Relaxed structures from a DFT study of the reaction SiH3Cl(g) → SiH3* + Cl* (dissociative adsorption) at the two atoms of one dimer (bare Ge and bare Ge) on otherwise H-covered Si(001)-2×1

They can include metastable forms and reference structures, such as a clean host or a free molecule. Learned potentials proposed many of the starting structures, and made any amorphous part.

A slab (ClGe2H49Si111), relaxed in r2SCAN+rVV10 with the first 64 atoms held:
163
Lattice="15.3748 0 0 0 15.3748 0 0 0 27.5" pbc="T T F"
H 1.922 0.789 6
H 5.766 0.789 6
H 9.609 0.789 6
H 13.453 0.789 6
H 1.922 3.055 6
H 5.766 3.055 6
H 9.609 3.055 6
H 13.453 3.055 6
H 1.922 4.633 6
H 5.766 4.633 6
H 9.609 4.633 6
H 13.453 4.633 6
H 1.922 6.899 6
H 5.766 6.899 6
H 9.609 6.899 6
H 13.453 6.899 6
H 1.922 8.476 6
H 5.766 8.476 6
H 9.609 8.476 6
H 13.453 8.476 6
H 1.922 10.742 6
H 5.766 10.742 6
H 9.609 10.742 6
H 13.453 10.742 6
H 1.922 12.32 6
H 5.766 12.32 6
H 9.609 12.32 6
H 13.453 12.32 6
H 1.922 14.586 6
H 5.766 14.586 6
H 9.609 14.586 6
H 13.453 14.586 6
Si 1.922 1.922 6.968
Si 5.766 1.922 6.968
Si 9.609 1.922 6.968
Si 13.453 1.922 6.968
Si 1.922 5.766 6.968
Si 5.766 5.766 6.968
Si 9.609 5.766 6.968
Si 13.453 5.766 6.968
Si 1.922 9.609 6.968
Si 5.766 9.609 6.968
Si 9.609 9.609 6.968
Si 13.453 9.609 6.968
Si 1.922 13.453 6.968
Si 5.766 13.453 6.968
Si 9.609 13.453 6.968
Si 13.453 13.453 6.968
Si 0 1.922 8.327
Si 3.844 1.922 8.327
Si 7.687 1.922 8.327
Si 11.531 1.922 8.327
Si 0 5.766 8.327
Si 3.844 5.766 8.327
Si 7.687 5.766 8.327
Si 11.531 5.766 8.327
Si 0 9.609 8.327
Si 3.844 9.609 8.327
Si 7.687 9.609 8.327
Si 11.531 9.609 8.327
Si 0 13.453 8.327
Si 3.844 13.453 8.327
Si 7.687 13.453 8.327
Si 11.531 13.453 8.327
Si 3.878 0 9.685
Si 7.655 0 9.684
Si 11.566 -0.001 9.682
Si 15.344 0 9.682
Si 3.874 3.843 9.684
Si 7.652 3.845 9.686
Si 11.561 3.844 9.685
Si 15.34 3.844 9.684
Si 3.875 7.687 9.685
Si 7.659 7.687 9.686
Si 11.567 7.686 9.685
Si 15.34 7.687 9.684
Si 3.874 11.532 9.683
Si 7.654 11.531 9.684
Si 11.564 11.532 9.682
Si 15.34 11.532 9.682
Si 1.923 0 10.958
Si 9.611 -0.001 10.955
Si 1.921 3.845 10.959
Si 9.605 3.845 10.963
Si 1.921 7.686 10.96
Si 9.612 7.685 10.963
Si 1.92 11.533 10.955
Si 9.609 11.534 10.956
Si 5.768 0 11.129
Si 13.457 -0.001 11.121
Si 5.762 3.841 11.128
Si 13.451 3.845 11.124
Si 5.768 7.684 11.125
Si 13.455 7.687 11.128
Si 5.763 11.534 11.124
Si 13.452 11.53 11.123
Si 1.923 1.922 12.274
Si 9.616 1.919 12.271
Si 1.921 5.765 12.278
Si 9.643 5.769 12.292
Si 1.917 9.611 12.27
Si 9.653 9.61 12.275
Si 1.922 13.453 12.274
Si 9.614 13.454 12.274
Si 5.768 1.922 12.534
Si 13.455 1.919 12.519
Si 5.752 5.766 12.532
Si 13.435 5.762 12.527
Si 5.753 9.607 12.521
Si 13.436 9.614 12.525
Si 5.768 13.452 12.533
Si 13.455 13.453 12.521
Si 7.794 9.663 13.736
Si 0.107 1.921 13.764
Si 3.733 1.923 13.769
Si 7.806 1.914 13.767
Si 11.431 1.921 13.761
Si 7.784 5.705 13.769
Si 0.094 5.761 13.755
Si 3.726 5.766 13.787
Si 11.433 5.828 13.808
Si 11.434 9.546 13.803
Si 0.095 9.615 13.753
Si 3.725 9.61 13.77
Si 0.108 13.453 13.765
Si 3.734 13.453 13.769
Si 7.803 13.455 13.77
Si 11.429 13.451 13.764
Ge 8.737 7.688 14.707
Si 0.715 0 14.985
Si 3.123 0.001 14.988
Si 8.418 -0.002 14.99
Si 10.826 -0.001 14.982
Si 0.706 3.845 14.983
Si 3.114 3.839 14.994
Si 8.453 3.815 14.996
Si 10.859 3.857 14.969
Si 0.682 7.689 14.968
Si 3.082 7.694 14.982
Si 0.71 11.528 14.983
Si 3.119 11.533 14.987
Si 8.447 11.542 14.985
Si 10.855 11.512 14.969
Ge 11.143 7.689 15.399
H 0.18 0 16.379
H 3.659 0 16.382
H 7.881 0 16.383
H 11.36 0 16.376
H 0.169 3.843 16.377
H 3.641 3.827 16.391
H 7.917 3.817 16.388
H 11.373 3.829 16.372
H 0.156 7.691 16.366
H 3.557 7.716 16.394
H 0.176 11.528 16.377
H 3.656 11.527 16.382
H 7.892 11.502 16.374
H 11.363 11.537 16.374
H 5.806 8.838 16.548
H 7.993 7.791 16.65
Cl 5.835 6.027 17.308
Si 6.643 7.899 17.32
H 6.868 8.344 18.71

A slab (ClGe2H49Si111), relaxed in r2SCAN+rVV10 with the first 64 atoms held:
163
Lattice="15.3748 0 0 0 15.3748 0 0 0 27.5" pbc="T T F"
H 1.922 0.789 6
H 5.766 0.789 6
H 9.609 0.789 6
H 13.453 0.789 6
H 1.922 3.055 6
H 5.766 3.055 6
H 9.609 3.055 6
H 13.453 3.055 6
H 1.922 4.633 6
H 5.766 4.633 6
H 9.609 4.633 6
H 13.453 4.633 6
H 1.922 6.899 6
H 5.766 6.899 6
H 9.609 6.899 6
H 13.453 6.899 6
H 1.922 8.476 6
H 5.766 8.476 6
H 9.609 8.476 6
H 13.453 8.476 6
H 1.922 10.742 6
H 5.766 10.742 6
H 9.609 10.742 6
H 13.453 10.742 6
H 1.922 12.32 6
H 5.766 12.32 6
H 9.609 12.32 6
H 13.453 12.32 6
H 1.922 14.586 6
H 5.766 14.586 6
H 9.609 14.586 6
H 13.453 14.586 6
Si 1.922 1.922 6.968
Si 5.766 1.922 6.968
Si 9.609 1.922 6.968
Si 13.453 1.922 6.968
Si 1.922 5.766 6.968
Si 5.766 5.766 6.968
Si 9.609 5.766 6.968
Si 13.453 5.766 6.968
Si 1.922 9.609 6.968
Si 5.766 9.609 6.968
Si 9.609 9.609 6.968
Si 13.453 9.609 6.968
Si 1.922 13.453 6.968
Si 5.766 13.453 6.968
Si 9.609 13.453 6.968
Si 13.453 13.453 6.968
Si 0 1.922 8.327
Si 3.844 1.922 8.327
Si 7.687 1.922 8.327
Si 11.531 1.922 8.327
Si 0 5.766 8.327
Si 3.844 5.766 8.327
Si 7.687 5.766 8.327
Si 11.531 5.766 8.327
Si 0 9.609 8.327
Si 3.844 9.609 8.327
Si 7.687 9.609 8.327
Si 11.531 9.609 8.327
Si 0 13.453 8.327
Si 3.844 13.453 8.327
Si 7.687 13.453 8.327
Si 11.531 13.453 8.327
Si 3.877 0 9.685
Si 7.656 0 9.684
Si 11.566 0 9.683
Si 15.343 0 9.683
Si 3.872 3.842 9.682
Si 7.655 3.844 9.683
Si 11.565 3.844 9.685
Si 15.338 3.844 9.685
Si 3.874 7.687 9.683
Si 7.66 7.687 9.684
Si 11.568 7.687 9.687
Si 15.338 7.688 9.685
Si 3.872 11.532 9.682
Si 7.656 11.531 9.683
Si 11.566 11.531 9.685
Si 15.338 11.531 9.685
Si 1.922 0 10.958
Si 9.611 0 10.956
Si 1.919 3.844 10.958
Si 9.609 3.843 10.959
Si 1.92 7.687 10.958
Si 9.612 7.688 10.962
Si 1.919 11.531 10.958
Si 9.61 11.532 10.958
Si 5.767 0.001 11.126
Si 13.456 0 11.124
Si 5.763 3.837 11.118
Si 13.452 3.849 11.131
Si 5.768 7.687 11.118
Si 13.454 7.687 11.135
Si 5.763 11.537 11.118
Si 13.452 11.525 11.132
Si 1.922 1.922 12.274
Si 9.614 1.921 12.273
Si 1.918 5.766 12.274
Si 9.647 5.766 12.281
Si 1.918 9.609 12.274
Si 9.649 9.609 12.281
Si 1.922 13.453 12.274
Si 9.615 13.454 12.272
Si 5.767 1.922 12.53
Si 13.454 1.921 12.524
Si 5.752 5.762 12.512
Si 13.437 5.767 12.541
Si 5.752 9.612 12.512
Si 13.436 9.607 12.542
Si 5.766 13.453 12.528
Si 13.454 13.452 12.524
Si 7.783 5.703 13.738
Si 7.785 9.667 13.735
Si 0.109 1.922 13.767
Si 3.735 1.922 13.768
Si 7.802 1.917 13.767
Si 11.427 1.923 13.766
Si 0.105 5.767 13.767
Si 3.732 5.764 13.767
Si 11.424 5.828 13.813
Si 11.424 9.542 13.817
Si 0.105 9.607 13.766
Si 3.732 9.611 13.767
Si 0.109 13.452 13.767
Si 3.735 13.453 13.767
Si 7.801 13.458 13.763
Si 11.426 13.45 13.767
Ge 8.686 7.684 14.714
Si 0.718 0 14.986
Si 3.126 0 14.987
Si 8.413 -0.001 14.987
Si 10.821 -0.001 14.984
Si 0.716 3.846 14.986
Si 3.125 3.843 14.987
Si 8.438 3.826 14.99
Si 10.846 3.859 14.974
Si 0.722 7.687 14.987
Si 3.131 7.688 14.985
Si 0.716 11.529 14.985
Si 3.125 11.532 14.986
Si 8.433 11.548 14.984
Si 10.843 11.514 14.974
Ge 11.1 7.682 15.403
H 0.184 -0.001 16.381
H 3.662 0 16.381
H 11.353 -0.001 16.379
H 0.184 3.842 16.381
H 3.664 3.847 16.38
H 11.356 3.832 16.378
H 7.882 3.853 16.376
H 0.192 7.688 16.384
H 3.676 7.689 16.377
H 0.185 11.531 16.381
H 3.663 11.53 16.38
H 7.871 11.529 16.369
H 11.347 11.544 16.382
H 7.875 15.372 16.38
Cl 7.297 7.73 17.126
H 9.419 9.634 17.661
Si 8.749 8.545 18.395
H 9.668 7.459 18.775
H 7.983 9.049 19.553

A slab (ClGe2H49Si111), relaxed in r2SCAN+rVV10 with the first 64 atoms held:
163
Lattice="15.3748 0 0 0 15.3748 0 0 0 27.5" pbc="T T F"
H 1.922 0.789 6
H 5.766 0.789 6
H 9.609 0.789 6
H 13.453 0.789 6
H 1.922 3.055 6
H 5.766 3.055 6
H 9.609 3.055 6
H 13.453 3.055 6
H 1.922 4.633 6
H 5.766 4.633 6
H 9.609 4.633 6
H 13.453 4.633 6
H 1.922 6.899 6
H 5.766 6.899 6
H 9.609 6.899 6
H 13.453 6.899 6
H 1.922 8.476 6
H 5.766 8.476 6
H 9.609 8.476 6
H 13.453 8.476 6
H 1.922 10.742 6
H 5.766 10.742 6
H 9.609 10.742 6
H 13.453 10.742 6
H 1.922 12.32 6
H 5.766 12.32 6
H 9.609 12.32 6
H 13.453 12.32 6
H 1.922 14.586 6
H 5.766 14.586 6
H 9.609 14.586 6
H 13.453 14.586 6
Si 1.922 1.922 6.968
Si 5.766 1.922 6.968
Si 9.609 1.922 6.968
Si 13.453 1.922 6.968
Si 1.922 5.766 6.968
Si 5.766 5.766 6.968
Si 9.609 5.766 6.968
Si 13.453 5.766 6.968
Si 1.922 9.609 6.968
Si 5.766 9.609 6.968
Si 9.609 9.609 6.968
Si 13.453 9.609 6.968
Si 1.922 13.453 6.968
Si 5.766 13.453 6.968
Si 9.609 13.453 6.968
Si 13.453 13.453 6.968
Si 0 1.922 8.327
Si 3.844 1.922 8.327
Si 7.687 1.922 8.327
Si 11.531 1.922 8.327
Si 0 5.766 8.327
Si 3.844 5.766 8.327
Si 7.687 5.766 8.327
Si 11.531 5.766 8.327
Si 0 9.609 8.327
Si 3.844 9.609 8.327
Si 7.687 9.609 8.327
Si 11.531 9.609 8.327
Si 0 13.453 8.327
Si 3.844 13.453 8.327
Si 7.687 13.453 8.327
Si 11.531 13.453 8.327
Si 3.878 0 9.685
Si 7.656 0 9.683
Si 11.567 -0.001 9.682
Si 15.344 0 9.682
Si 3.872 3.843 9.683
Si 7.654 3.844 9.684
Si 11.562 3.845 9.687
Si 15.337 3.845 9.686
Si 3.875 7.687 9.684
Si 7.66 7.687 9.685
Si 11.568 7.686 9.686
Si 15.339 7.687 9.685
Si 3.873 11.532 9.682
Si 7.656 11.531 9.683
Si 11.567 11.532 9.683
Si 15.339 11.53 9.685
Si 1.923 0 10.958
Si 1.919 3.844 10.958
Si 9.605 3.847 10.964
Si 1.92 7.688 10.958
Si 9.613 7.687 10.962
Si 1.92 11.531 10.957
Si 9.612 11.535 10.954
Si 9.612 15.373 10.953
Si 5.762 3.838 11.121
Si 13.45 3.85 11.132
Si 5.768 7.685 11.12
Si 13.455 7.688 11.134
Si 5.763 11.537 11.119
Si 13.452 11.525 11.131
Si 5.767 15.373 11.126
Si 13.457 15.373 11.122
Si 1.922 1.922 12.274
Si 9.617 1.918 12.268
Si 1.916 5.765 12.274
Si 9.646 5.772 12.292
Si 1.919 9.61 12.274
Si 9.657 9.612 12.273
Si 1.923 13.452 12.274
Si 9.615 13.455 12.272
Si 5.767 1.92 12.528
Si 13.455 1.919 12.52
Si 5.753 5.762 12.519
Si 13.433 5.769 12.541
Si 5.755 9.611 12.512
Si 13.436 9.607 12.541
Si 5.769 13.452 12.53
Si 13.455 13.453 12.523
Si 7.795 9.666 13.722
Si 0.108 1.92 13.765
Si 3.735 1.92 13.768
Si 7.804 1.908 13.758
Si 11.43 1.92 13.761
Si 7.78 5.707 13.759
Si 0.1 5.767 13.765
Si 3.729 5.763 13.769
Si 11.424 5.835 13.822
Si 11.425 9.543 13.817
Si 0.103 9.609 13.764
Si 3.734 9.614 13.767
Si 11.428 13.45 13.765
Si 0.109 13.452 13.767
Si 3.736 13.453 13.767
Si 7.803 13.452 13.767
Ge 8.698 7.694 14.718
Si 0.717 -0.001 14.986
Si 3.125 -0.001 14.988
Si 0.709 3.845 14.984
Si 3.116 3.84 14.985
Si 8.451 3.811 14.978
Si 10.856 3.855 14.969
Si 0.712 7.688 14.985
Si 3.12 7.691 14.978
Si 0.716 11.529 14.986
Si 3.125 11.533 14.988
Si 8.44 11.54 14.984
Si 10.848 11.514 14.973
Si 8.416 15.37 14.987
Si 10.824 15.373 14.982
Ge 11.105 7.691 15.422
H 5.769 5.649 16.263
H 0.184 0 16.381
H 3.662 0 16.381
H 7.877 0.002 16.379
H 11.357 0.001 16.377
H 0.18 3.842 16.38
H 3.648 3.84 16.382
H 7.91 3.807 16.369
H 11.358 3.823 16.376
H 0.189 7.688 16.383
H 3.653 7.697 16.376
H 0.184 11.53 16.381
H 3.662 11.531 16.382
H 7.88 11.507 16.369
H 11.356 11.543 16.377
Cl 7.071 8.091 17.077
Si 6.181 6.265 17.54
H 7.196 5.458 18.242
H 5.027 6.566 18.407
